Relaxed structures from a DFT study of H on C's site in B4C (Cm)

They can include metastable forms and reference structures, such as a clean host or a free molecule. Learned potentials proposed many of the starting structures, and made any amorphous part.

A periodic cell (B96C23H, charge +2, atomic moments summing to 0.7 μB), relaxed in r2SCAN:
120
Lattice="-4.8622 0 8.8409 -8.7521 -5.594 -0.0004 8.7521 -5.594 0.0004" pbc="T T T"
B 0.889 -9.735 0.488
B -3.498 -6.96 0.531
B 0.873 -7.027 0.522
B 5.244 -6.951 0.515
B -3.498 -4.23 0.533
B 0.869 -4.164 0.523
B 5.25 -4.239 0.512
B 0.893 -1.455 0.486
B -1.999 -9.282 1.326
B -1.988 -7.489 1.344
B -6.351 -6.504 1.323
B 2.38 -6.496 1.341
B -6.352 -4.69 1.319
B 2.381 -4.698 1.338
B -1.992 -3.704 1.348
B -2.003 -1.909 1.327
B -0.578 -10.255 1.365
B -4.937 -7.491 1.428
B 3.801 -7.478 1.423
B -0.569 -6.5 1.433
B -0.57 -4.688 1.431
B -4.938 -3.696 1.43
B 3.804 -3.713 1.42
B -0.578 -0.936 1.365
B 0.97 -9.729 2.239
B 0.972 -1.462 2.238
B -3.428 -6.968 2.274
B 0.944 -7.014 2.271
B 5.313 -6.97 2.266
B -3.43 -4.222 2.275
B 0.943 -4.175 2.272
B 5.323 -4.222 2.262
B -8.607 -5.596 2.582
B -2.557 -8.392 2.779
B -6.901 -5.594 2.773
B 1.831 -5.594 2.788
B -2.561 -2.798 2.784
B -4.355 -8.393 2.9
B 0.029 -5.595 2.903
B -4.356 -2.797 2.902
C 1.053 -8.39 3.1
C -3.305 -5.596 3.099
C 5.489 -5.592 3.07
C 1.055 -2.799 3.099
B -0.286 -8.396 3.601
B -4.647 -5.594 3.581
B 4.138 -5.603 3.553
B -0.282 -2.792 3.605
C -1.639 -8.413 4.088
C -5.994 -5.592 4.079
C 2.795 -5.595 4.071
C -1.637 -2.778 4.086
C -5.082 -8.388 4.384
B 1.937 -8.389 4.416
B -2.433 -5.598 4.414
C -0.701 -5.593 4.387
C -5.083 -2.799 4.386
B 1.939 -2.801 4.415
B 6.2 -5.588 4.462
B -5.941 -6.956 4.94
B -1.551 -7.022 4.947
B 2.814 -6.952 4.934
H -8.598 -5.596 4.916
B -5.938 -4.233 4.94
B -1.555 -4.169 4.946
B 2.818 -4.237 4.931
B -1.731 -9.677 4.986
B -1.712 -1.51 4.986
B -4.448 -9.269 5.758
B -4.428 -7.483 5.755
B 1.376 -7.472 5.849
B -3 -6.502 5.849
B -0.048 -6.494 5.763
B -3.002 -4.687 5.846
B -0.048 -4.697 5.761
B -4.428 -3.708 5.756
B 1.377 -3.714 5.849
B -4.448 -1.922 5.756
B -3.065 -10.299 5.899
B -7.365 -7.507 5.863
B -8.762 -6.509 5.869
B -8.751 -4.683 5.883
B -7.362 -3.678 5.868
B -3.061 -0.893 5.89
B -1.474 -9.763 6.696
B -5.86 -6.962 6.692
B -1.483 -7.014 6.693
B 2.89 -6.968 6.686
B -5.857 -4.225 6.692
B -1.486 -4.175 6.694
B 2.89 -4.221 6.683
B -1.475 -1.419 6.699
B -4.985 -8.383 7.206
B -0.609 -5.594 7.212
B -4.985 -2.803 7.206
B -6.776 -8.397 7.33
B -11.149 -5.593 7.338
B -9.36 -5.594 7.259
B -2.405 -5.595 7.329
B -6.776 -2.792 7.33
C -1.346 -8.395 7.511
C -5.741 -5.593 7.519
C 3.024 -5.594 7.495
C -1.343 -2.789 7.509
B -2.692 -8.356 7.987
B -7.074 -5.592 8.026
B 1.677 -5.597 7.971
B -2.692 -2.834 7.979
C -4.032 -8.378 8.487
C -8.416 -5.592 8.535
C 0.344 -5.595 8.494
C -4.03 -2.813 8.486
C -7.502 -8.392 8.809
C -11.874 -5.593 8.816
B -4.865 -5.596 8.838
C -3.133 -5.594 8.814
B 3.9 -5.597 8.795
B -9.233 -2.797 8.834
C -7.505 -2.794 8.813
B -0.475 -2.8 8.831

A periodic cell (B96C23H, charge +1), relaxed in r2SCAN:
120
Lattice="-4.8622 0 8.8409 -8.7521 -5.594 -0.0004 8.7521 -5.594 0.0004" pbc="T T T"
B -4.377 -8.384 0.005
B 4.386 -8.378 0
B -8.732 -5.584 0.011
B 0.874 -9.732 0.511
B 0.869 -7.018 0.519
B 5.259 -6.944 0.52
B -3.518 -4.235 0.549
B 5.255 -4.225 0.522
B 0.866 -4.148 0.519
B 0.885 -1.431 0.52
B -3.523 -6.933 0.554
B -1.997 -9.258 1.348
B -6.348 -6.498 1.341
B 2.377 -6.481 1.34
B 2.376 -4.69 1.339
B -6.347 -4.65 1.342
B -1.989 -1.91 1.345
B -0.571 -10.257 1.43
B -4.954 -7.5 1.442
B 3.811 -7.452 1.423
B -2.025 -7.445 1.381
B -0.581 -6.488 1.43
B -0.58 -4.68 1.426
B -4.947 -3.657 1.437
B -2.018 -3.722 1.378
B 3.804 -3.713 1.429
B -0.563 -0.902 1.435
B 0.932 -9.71 2.268
B 0.938 -6.999 2.266
B 5.335 -6.953 2.267
B -3.519 -6.932 2.343
B -3.504 -4.227 2.332
B 0.937 -4.167 2.264
B 5.33 -4.214 2.269
B 0.948 -1.432 2.276
B -6.995 -5.552 2.656
B -2.568 -8.367 2.799
B 1.815 -5.585 2.79
B -2.562 -2.798 2.796
B -4.351 -8.417 2.901
B -8.732 -5.579 2.919
B 0.01 -5.584 2.894
B -4.342 -2.753 2.9
C 1.072 -8.366 3.096
C 5.47 -5.584 3.098
C 1.073 -2.797 3.097
C -3.648 -5.583 3.226
B 4.119 -5.6 3.548
B -0.272 -8.356 3.589
B -0.276 -2.807 3.582
H -5.92 -6.462 3.827
B -5.043 -5.422 3.961
C -1.613 -8.378 4.086
C 2.781 -5.6 4.069
C -1.612 -2.792 4.086
C -5.044 -8.482 4.394
B 1.979 -8.377 4.391
B -11.171 -5.586 4.42
C -9.443 -5.584 4.398
B -2.545 -5.58 4.43
C -0.747 -5.585 4.365
B 1.948 -2.859 4.409
C -5.036 -2.725 4.389
B -5.792 -4.176 4.836
B -1.547 -9.737 4.946
B -5.847 -7.119 4.916
B -1.58 -7.008 4.932
B 2.835 -6.94 4.942
B 2.832 -4.272 4.948
B -1.573 -4.165 4.936
B -1.549 -1.435 4.945
B -8.784 -6.492 5.748
B -0.055 -6.495 5.746
B -8.775 -4.693 5.746
B -0.055 -4.702 5.75
B -4.408 -9.321 5.768
B -7.356 -7.478 5.82
B -4.379 -7.501 5.767
B 1.382 -7.495 5.831
B -7.328 -3.736 5.798
B -4.37 -3.656 5.774
B -4.407 -1.86 5.773
B -2.975 -10.279 5.863
B -2.99 -6.496 5.878
B -2.986 -4.663 5.881
B 1.377 -3.717 5.85
B -2.979 -0.891 5.861
B -1.456 -9.755 6.691
B -5.852 -6.954 6.679
B -1.475 -7.007 6.691
B 2.894 -6.96 6.693
B -5.839 -4.219 6.657
B -1.47 -4.167 6.693
B 2.902 -4.223 6.694
B -1.461 -1.42 6.691
B -4.983 -8.386 7.208
B -9.331 -5.588 7.206
B -0.602 -5.59 7.207
B -4.977 -2.786 7.208
B -6.785 -8.378 7.321
B -11.123 -5.586 7.325
B -2.395 -5.585 7.337
B -6.776 -2.809 7.308
C -1.337 -8.385 7.514
C -5.729 -5.587 7.487
C 3.033 -5.594 7.533
C -1.343 -2.791 7.516
B -2.681 -8.37 7.981
B -7.07 -5.578 8.001
B 1.689 -5.595 8.009
B -2.688 -2.799 7.982
C -4.023 -8.373 8.492
C -8.407 -5.584 8.516
C 0.349 -5.583 8.493
C -4.027 -2.784 8.5
C -7.513 -8.361 8.825
C -11.851 -5.586 8.818
B -4.867 -5.585 8.827
C -3.133 -5.584 8.815
C -7.503 -2.809 8.818

A periodic cell (B96C23H, charge -1), relaxed in r2SCAN:
120
Lattice="-4.8622 0 8.8409 -8.7521 -5.594 -0.0004 8.7521 -5.594 0.0004" pbc="T T T"
B -4.366 -8.387 0
B 0.003 -5.584 0.003
B 0.886 -9.745 0.519
B 0.874 -7.023 0.532
B 5.259 -6.95 0.526
B -3.513 -4.237 0.549
B 5.263 -4.223 0.525
B 0.873 -4.145 0.53
B 0.876 -1.428 0.503
B -3.517 -6.936 0.551
B -6.36 -6.492 1.28
B -6.346 -4.677 1.303
B 2.382 -4.689 1.349
B -0.552 -10.265 1.436
B -1.986 -9.261 1.355
B -4.957 -7.494 1.416
B 3.809 -7.465 1.426
B -2.026 -7.442 1.386
B -0.574 -6.486 1.441
B 2.381 -6.483 1.351
B -0.573 -4.676 1.438
B -4.95 -3.676 1.417
B -2.025 -3.732 1.387
B 3.81 -3.707 1.43
B -1.989 -1.915 1.351
B -0.555 -0.904 1.435
B -7.778 -7.001 2.245
B 0.978 -9.752 2.266
B 0.946 -7.005 2.279
B 5.329 -6.966 2.272
B -3.537 -6.918 2.341
B -3.534 -4.258 2.338
B 0.949 -4.156 2.28
B 5.331 -4.21 2.271
B -6.831 -5.566 2.694
B -2.57 -8.359 2.8
B 1.82 -5.582 2.801
B -2.571 -2.814 2.799
B -4.35 -8.403 2.91
B -8.671 -5.583 2.899
B 0.014 -5.582 2.906
B -4.354 -2.776 2.905
C 1.087 -8.384 3.097
C 5.468 -5.588 3.097
C 1.1 -2.772 3.102
C -3.709 -5.59 3.23
B -0.258 -8.372 3.581
H -6.229 -6.352 3.585
B 4.123 -5.59 3.57
B -0.25 -2.797 3.578
B -5.339 -5.557 3.954
C -1.602 -8.372 4.081
C 2.784 -5.586 4.082
C -1.596 -2.803 4.076
B -6.756 -8.376 4.421
C -5.036 -8.43 4.415
B -11.153 -5.59 4.408
C -9.417 -5.585 4.384
B -2.628 -5.592 4.427
C -0.75 -5.585 4.372
B -6.767 -2.801 4.407
C -5.051 -2.756 4.399
B -1.537 -9.739 4.938
B -5.76 -6.969 4.945
B -1.582 -6.995 4.93
B 2.832 -6.944 4.948
B -5.813 -4.225 4.891
B -1.587 -4.181 4.928
B -1.527 -1.438 4.935
B 2.838 -4.236 4.954
B -8.771 -4.689 5.749
B -0.053 -4.689 5.75
B -2.972 -10.284 5.848
B -4.4 -9.316 5.782
B -4.37 -7.528 5.808
B 1.385 -7.489 5.834
B -7.31 -7.445 5.824
B -8.763 -6.486 5.752
B -0.051 -6.485 5.751
B -7.322 -3.731 5.812
B -4.396 -3.664 5.786
B 1.388 -3.683 5.843
B -4.406 -1.875 5.77
B -2.97 -0.901 5.846
B -2.994 -6.508 5.889
B -3.005 -4.67 5.881
B -1.459 -9.758 6.684
B -5.819 -6.969 6.697
B -1.47 -7.005 6.687
B 2.893 -6.96 6.694
B -5.83 -4.212 6.673
B -1.478 -4.169 6.687
B 2.897 -4.218 6.7
B -1.453 -1.42 6.682
B -4.971 -8.402 7.228
B -9.335 -5.587 7.203
B -0.602 -5.585 7.209
B -4.98 -2.78 7.212
B -6.766 -8.372 7.326
B -11.133 -5.59 7.305
B -2.396 -5.587 7.335
B -6.77 -2.806 7.318
C -1.341 -8.384 7.511
C -5.716 -5.587 7.515
C 3.018 -5.589 7.526
C -1.342 -2.792 7.513
B -2.683 -8.377 7.993
B -7.062 -5.584 7.996
B 1.68 -5.591 7.997
B -2.688 -2.798 7.982
C -4.02 -8.384 8.512
C -8.403 -5.586 8.505
C 0.348 -5.587 8.501
C -4.026 -2.79 8.497
B -4.855 -11.18 8.835
C -7.501 -8.366 8.826
C -11.873 -5.588 8.782
C -3.127 -5.585 8.825
B -9.225 -2.788 8.838
C -7.499 -2.806 8.822

A periodic cell (B96C23H, atomic moments summing to 0.7 μB), relaxed in r2SCAN:
120
Lattice="-4.8622 0 8.8409 -8.7521 -5.594 -0.0004 8.7521 -5.594 0.0004" pbc="T T T"
B -8.735 -5.587 0.003
B 0.882 -9.74 0.516
B 0.872 -7.022 0.523
B -3.518 -6.938 0.549
B 5.262 -6.948 0.521
B -3.516 -4.236 0.546
B 5.262 -4.227 0.521
B 0.869 -4.148 0.523
B 0.886 -1.429 0.517
B -6.349 -6.496 1.315
B 2.38 -6.484 1.342
B -6.345 -4.662 1.319
B 2.379 -4.692 1.341
B -1.985 -1.914 1.35
B -0.555 -10.264 1.436
B -1.988 -9.262 1.353
B -4.954 -7.5 1.423
B 3.811 -7.459 1.422
B -2.024 -7.446 1.382
B -0.576 -6.49 1.434
B -0.577 -4.681 1.432
B -4.949 -3.666 1.421
B -2.021 -3.729 1.38
B 3.808 -3.713 1.425
B -0.551 -0.902 1.44
B 0.963 -9.737 2.268
B -7.778 -7.009 2.267
B 0.943 -7.005 2.27
B 5.333 -6.961 2.268
B -3.53 -6.928 2.337
B -3.522 -4.244 2.33
B 0.943 -4.165 2.27
B 5.332 -4.215 2.268
B -6.879 -5.555 2.702
B -2.569 -8.365 2.798
B 1.818 -5.587 2.793
B -2.567 -2.809 2.796
B -4.35 -8.414 2.899
B -8.685 -5.582 2.913
B 0.012 -5.586 2.898
B -4.348 -2.766 2.9
C 1.082 -8.377 3.095
C 5.471 -5.588 3.096
C 1.086 -2.788 3.098
C -3.692 -5.589 3.226
B -0.264 -8.368 3.58
B 4.122 -5.601 3.556
B -0.265 -2.802 3.574
H -6.058 -6.465 3.78
B -5.22 -5.473 3.896
C -1.606 -8.378 4.081
C 2.783 -5.598 4.073
C -1.605 -2.799 4.08
C -5.04 -8.466 4.399
B -11.158 -5.59 4.411
C -9.423 -5.586 4.391
B -2.595 -5.586 4.426
C -0.755 -5.587 4.363
B -6.772 -2.792 4.4
B 1.963 -2.838 4.414
C -5.042 -2.743 4.394
B -1.539 -9.74 4.941
B -5.819 -7.078 4.929
B -1.583 -7.003 4.927
B 2.833 -6.945 4.945
B -5.801 -4.195 4.865
B -1.583 -4.175 4.93
B -1.537 -1.438 4.938
B 2.835 -4.263 4.95
B -8.775 -6.491 5.75
B -0.056 -6.493 5.745
B -8.771 -4.692 5.748
B -0.058 -4.701 5.747
B -4.404 -9.32 5.772
B -7.341 -7.471 5.822
B -4.376 -7.514 5.78
B 1.383 -7.492 5.834
B -7.324 -3.734 5.803
B -4.381 -3.658 5.781
B 1.38 -3.709 5.848
B -4.406 -1.868 5.773
B -2.972 -10.282 5.852
B -2.994 -6.502 5.879
B -2.998 -4.668 5.879
B -2.974 -0.896 5.851
B -1.457 -9.758 6.686
B -5.838 -6.959 6.682
B -1.476 -7.008 6.685
B 2.893 -6.961 6.694
B -5.83 -4.217 6.661
B -1.476 -4.171 6.687
B 2.899 -4.223 6.697
B -1.458 -1.421 6.686
B -4.976 -8.392 7.212
B -9.333 -5.589 7.204
B -0.604 -5.591 7.205
B -4.976 -2.782 7.21
B -6.776 -8.377 7.321
B -11.128 -5.589 7.314
B -2.398 -5.588 7.334
B -6.771 -2.811 7.312
C -1.339 -8.386 7.511
C -5.724 -5.588 7.498
C 3.028 -5.591 7.531
C -1.343 -2.794 7.512
B -2.681 -8.377 7.989
B -7.067 -5.58 7.999
B 1.686 -5.596 8.001
B -2.688 -2.799 7.983
C -4.023 -8.38 8.498
C -8.405 -5.587 8.51
C 0.349 -5.587 8.493
C -4.025 -2.787 8.501
B -9.232 -8.39 8.84
C -7.505 -8.367 8.823
B -0.472 -8.38 8.837
C -11.859 -5.588 8.802
B -4.864 -5.587 8.834
C -3.131 -5.585 8.818
C -7.5 -2.809 8.819

A periodic cell (B96C23H, charge +1), relaxed in r2SCAN:
120
Lattice="-4.8622 0 8.8409 -8.7521 -5.594 -0.0004 8.7521 -5.594 0.0004" pbc="T T T"
B -0.017 -5.601 0
B -4.364 -2.817 0
B 0.869 -9.752 0.521
B -3.566 -6.968 0.527
B 0.848 -7.043 0.529
B 5.247 -6.977 0.535
B -3.487 -4.266 0.528
B 0.869 -4.166 0.518
B 5.243 -4.245 0.517
B 0.845 -1.44 0.515
B -6.404 -6.52 1.306
B 2.363 -6.528 1.347
B -6.376 -4.716 1.321
B 2.374 -4.736 1.321
B -1.989 -1.891 1.347
B -0.57 -10.262 1.446
B -2.01 -9.253 1.357
B -5.031 -7.564 1.378
B -2.065 -7.434 1.397
B -0.559 -4.686 1.442
B 3.781 -3.762 1.399
B -1.974 -3.7 1.362
B -0.572 -0.894 1.44
B 3.805 -7.507 1.452
B -0.599 -6.49 1.451
B -4.94 -3.754 1.455
B -3.654 -7 2.278
B 0.928 -7.026 2.279
B 5.324 -6.961 2.28
B -7.786 -4.177 2.275
B 0.961 -4.176 2.264
B 5.306 -4.23 2.265
B -3.406 -4.135 2.29
B 0.946 -1.424 2.27
B -2.614 -8.362 2.806
B -6.878 -5.609 2.776
B 1.824 -5.605 2.788
B -2.528 -2.758 2.812
B -4.418 -8.461 2.89
B -8.704 -5.593 2.917
B 0.037 -5.583 2.906
B -4.34 -2.787 2.938
C 1.076 -8.402 3.102
B -4.561 -5.935 3.149
C 5.449 -5.593 3.098
C 1.092 -2.806 3.085
H -2.868 -5.031 3.373
B -0.277 -8.393 3.557
B 4.108 -5.588 3.589
B -0.243 -2.777 3.569
C -5.767 -5.605 3.98
C -1.624 -8.374 4.064
C 2.765 -5.598 4.082
C -1.579 -2.768 4.091
B -2.425 -11.177 4.415
C -5.093 -8.424 4.39
C -9.443 -5.58 4.394
C -0.668 -5.565 4.402
B -6.79 -2.817 4.41
C -5.058 -2.794 4.401
B 1.945 -2.797 4.418
B -2.346 -5.496 4.491
B -1.558 -9.736 4.941
B -5.888 -6.955 4.903
B -1.557 -7.021 4.918
B 2.822 -6.961 4.944
B -5.853 -4.265 4.889
B -1.545 -1.413 4.945
B 2.809 -4.241 4.952
B -1.512 -4.1 4.984
B -4.418 -7.503 5.746
B -2.998 -10.275 5.849
B -4.425 -9.3 5.764
B -7.362 -7.457 5.828
B 1.383 -7.502 5.841
B -8.793 -6.482 5.76
B -3.016 -6.486 5.808
B -0.038 -6.493 5.759
B -8.792 -4.687 5.756
B -0.026 -4.681 5.788
B -7.346 -3.735 5.823
B -4.406 -3.682 5.76
B -4.418 -1.888 5.768
B -2.994 -0.9 5.85
B -2.991 -4.652 5.86
B 1.382 -3.688 5.865
B -1.483 -9.76 6.69
B -5.847 -6.959 6.673
B -1.488 -7.011 6.68
B 2.891 -6.971 6.692
B -5.839 -4.234 6.667
B -1.475 -4.164 6.711
B 2.891 -4.215 6.697
B -1.479 -1.417 6.688
B -4.982 -8.389 7.202
B -9.359 -5.587 7.207
B -0.614 -5.596 7.211
B -4.981 -2.8 7.204
B -6.779 -8.37 7.324
B -11.157 -5.593 7.316
B -2.418 -5.592 7.315
B -6.77 -2.82 7.31
C -1.361 -8.392 7.523
C -5.733 -5.594 7.51
C 3.01 -5.592 7.519
C -1.366 -2.794 7.508
B -2.707 -8.389 7.998
B -7.08 -5.619 7.979
B 1.671 -5.614 7.991
B -2.707 -2.787 7.995
C -4.046 -8.391 8.501
C -8.419 -5.611 8.508
C 0.333 -5.618 8.507
C -4.045 -2.802 8.503
C -7.526 -8.368 8.826
C -11.895 -5.595 8.798
C -3.15 -5.612 8.808
B 3.878 -5.588 8.84
C -7.493 -2.824 8.818
B -0.506 -2.828 8.82

A periodic cell (B96C23H, charge -1), relaxed in r2SCAN:
120
Lattice="-4.8622 0 8.8409 -8.7521 -5.594 -0.0004 8.7521 -5.594 0.0004" pbc="T T T"
B -8.753 -5.595 0.013
B -0.031 -5.595 0.007
B 0.872 -9.755 0.538
B -3.542 -6.978 0.542
B 0.843 -7.034 0.534
B 5.249 -6.945 0.524
B -3.539 -4.21 0.538
B 0.841 -4.153 0.535
B 5.25 -4.244 0.522
B 0.873 -1.433 0.537
B -6.36 -6.504 1.33
B 2.348 -6.487 1.35
B -6.359 -4.687 1.329
B 2.349 -4.703 1.348
B -1.999 -9.288 1.364
B -4.983 -7.54 1.409
B -2.048 -7.474 1.392
B 3.786 -7.444 1.421
B -0.605 -6.498 1.448
B -0.604 -4.685 1.445
B -2.047 -3.716 1.393
B 3.784 -3.74 1.423
B -4.984 -3.644 1.411
B -1.998 -1.903 1.36
B -0.555 -10.28 1.459
B -0.555 -0.903 1.461
H -3.718 -5.579 2.143
B -7.77 -7.001 2.29
B -3.561 -7.029 2.326
B 0.919 -7.018 2.283
B 5.31 -6.953 2.274
B -7.77 -4.184 2.291
B -3.559 -4.158 2.32
B 0.918 -4.168 2.284
B 5.309 -4.234 2.272
B -2.587 -8.399 2.806
B -6.763 -5.592 2.802
B 1.79 -5.592 2.803
B -2.586 -2.787 2.806
B -4.385 -8.438 2.906
B -8.662 -5.594 2.935
B -0.014 -5.593 2.911
B -4.385 -2.751 2.906
C 1.067 -8.394 3.106
C 5.445 -5.593 3.112
C 1.067 -2.792 3.107
B -3.927 -5.599 3.365
B -0.278 -8.388 3.587
B 4.097 -5.592 3.581
B -0.278 -2.798 3.586
C -5.606 -5.594 3.96
C -1.623 -8.387 4.087
C 2.755 -5.593 4.082
C -1.623 -2.799 4.088
B -6.792 -8.373 4.417
C -5.078 -8.412 4.398
B -11.176 -5.595 4.423
C -9.438 -5.593 4.403
B -2.594 -5.595 4.445
C -0.787 -5.592 4.374
B -6.791 -2.817 4.416
C -5.077 -2.775 4.398
B -1.605 -7.011 4.94
B -5.833 -6.909 4.879
B -5.831 -4.278 4.877
B -1.606 -4.177 4.942
B -1.555 -1.44 4.95
B -1.556 -9.748 4.951
B 2.808 -6.955 4.951
B 2.808 -4.232 4.951
B -4.431 -9.304 5.774
B -4.417 -7.511 5.782
B 1.362 -7.497 5.841
B -7.347 -7.447 5.818
B -8.795 -6.493 5.767
B -0.077 -6.497 5.75
B -8.794 -4.697 5.766
B -0.077 -4.693 5.75
B -7.347 -3.738 5.82
B -4.417 -3.678 5.785
B 1.362 -3.687 5.846
B -4.431 -1.886 5.773
B -2.998 -10.282 5.856
B -3.021 -6.506 5.889
B -3.02 -4.678 5.888
B -2.998 -0.902 5.859
B -1.483 -9.762 6.698
B -5.852 -6.96 6.672
B -1.498 -7.01 6.692
B 2.875 -6.967 6.699
B -5.85 -4.226 6.67
B -1.498 -4.176 6.694
B 2.876 -4.218 6.698
B -1.482 -1.424 6.696
B -4.999 -8.394 7.215
B -9.36 -5.593 7.22
B -0.621 -5.593 7.207
B -4.999 -2.79 7.215
B -6.791 -8.374 7.317
B -11.157 -5.594 7.326
B -2.42 -5.593 7.344
B -6.79 -2.813 7.318
C -1.369 -8.383 7.515
C -5.749 -5.592 7.517
C 3.018 -5.591 7.531
C -1.37 -2.802 7.516
B -2.713 -8.383 7.995
B -7.092 -5.594 8.004
B 1.675 -5.596 7.986
B -2.713 -2.802 7.995
C -4.049 -8.393 8.51
C -8.428 -5.593 8.53
C 0.34 -5.596 8.489
C -4.05 -2.793 8.511
C -7.522 -8.382 8.822
B -0.5 -8.365 8.834
C -11.883 -5.593 8.813
C -3.161 -5.593 8.828
C -7.52 -2.804 8.822
B -0.501 -2.825 8.835

A periodic cell (B96C23H, atomic moments summing to 0.7 μB), relaxed in r2SCAN:
120
Lattice="-4.8622 0 8.8409 -8.7521 -5.594 -0.0004 8.7521 -5.594 0.0004" pbc="T T T"
B -8.751 -5.59 0.009
B -0.023 -5.594 0.006
B 0.874 -9.753 0.535
B -3.543 -6.991 0.496
B 0.847 -7.035 0.534
B 5.246 -6.957 0.533
B -3.521 -4.233 0.536
B 0.849 -4.154 0.535
B 5.247 -4.245 0.518
B 0.871 -1.431 0.532
B -6.366 -6.504 1.321
B -6.361 -4.694 1.328
B 2.355 -4.711 1.348
B -1.997 -9.282 1.354
B -4.999 -7.549 1.382
B -2.038 -7.474 1.364
B 3.79 -7.467 1.44
B -0.6 -6.496 1.444
B 2.352 -6.499 1.357
B -0.591 -4.687 1.447
B -4.971 -3.686 1.425
B -2.022 -3.712 1.388
B 3.782 -3.741 1.416
B -1.993 -1.897 1.36
B -0.554 -10.279 1.457
B -0.554 -0.899 1.455
B -3.569 -7.051 2.235
H -3.803 -5.777 2.203
B -7.773 -7.005 2.286
B 0.92 -7.02 2.286
B 5.315 -6.95 2.281
B -7.771 -4.183 2.292
B 0.928 -4.169 2.283
B 5.308 -4.22 2.274
B -3.503 -4.136 2.311
B -2.575 -8.38 2.801
B -6.772 -5.599 2.796
B 1.796 -5.595 2.805
B -2.561 -2.772 2.813
B -4.398 -8.419 2.903
B -8.667 -5.594 2.933
B -0.009 -5.59 2.91
B -4.37 -2.759 2.929
C 1.072 -8.398 3.109
C 5.442 -5.583 3.108
C 1.073 -2.794 3.101
B -4.015 -5.576 3.444
B -0.274 -8.383 3.584
B 4.097 -5.589 3.59
B -0.268 -2.791 3.589
C -5.623 -5.587 3.97
C -1.625 -8.372 4.081
C 2.755 -5.592 4.086
C -1.612 -2.789 4.095
B -2.424 -11.179 4.42
B -6.794 -8.372 4.413
C -5.079 -8.407 4.397
C -9.438 -5.585 4.4
C -0.78 -5.581 4.373
B -6.788 -2.814 4.417
C -5.068 -2.77 4.411
B -2.597 -5.55 4.462
B -1.559 -9.739 4.948
B -1.611 -7.002 4.931
B -5.843 -6.918 4.89
B -5.83 -4.267 4.893
B -1.604 -4.162 4.949
B 2.809 -4.231 4.95
B -1.553 -1.427 4.948
B 2.809 -6.951 4.956
B -4.431 -9.301 5.773
B -4.421 -7.508 5.784
B 1.361 -7.497 5.842
B -7.352 -7.442 5.815
B -8.796 -6.485 5.764
B -0.077 -6.489 5.751
B -8.795 -4.69 5.762
B -0.076 -4.692 5.753
B -7.347 -3.738 5.822
B -4.417 -3.667 5.795
B 1.362 -3.685 5.842
B -4.43 -1.877 5.782
B -2.999 -10.276 5.854
B -3.034 -6.502 5.89
B -3.025 -4.665 5.903
B -2.999 -0.897 5.856
B -1.485 -9.759 6.696
B -5.854 -6.958 6.675
B -1.502 -7.008 6.693
B 2.872 -6.964 6.705
B -5.85 -4.223 6.677
B -1.499 -4.172 6.697
B 2.877 -4.216 6.696
B -1.483 -1.419 6.691
B -5 -8.394 7.215
B -9.363 -5.588 7.213
B -0.627 -5.592 7.211
B -5 -2.786 7.223
B -6.791 -8.376 7.309
B -11.158 -5.592 7.322
B -2.421 -5.591 7.347
B -6.789 -2.813 7.32
C -1.368 -8.387 7.522
C -5.74 -5.591 7.517
C 3.014 -5.586 7.532
C -1.374 -2.8 7.507
B -2.715 -8.386 7.996
B -7.085 -5.597 7.989
B 1.672 -5.604 7.992
B -2.717 -2.796 7.989
C -4.051 -8.391 8.51
C -8.423 -5.599 8.517
C 0.334 -5.607 8.496
C -4.049 -2.793 8.514
C -7.522 -8.391 8.806
B -0.49 -8.38 8.839
C -11.883 -5.591 8.808
C -3.154 -5.596 8.831
C -7.513 -2.81 8.826
B -0.508 -2.835 8.818
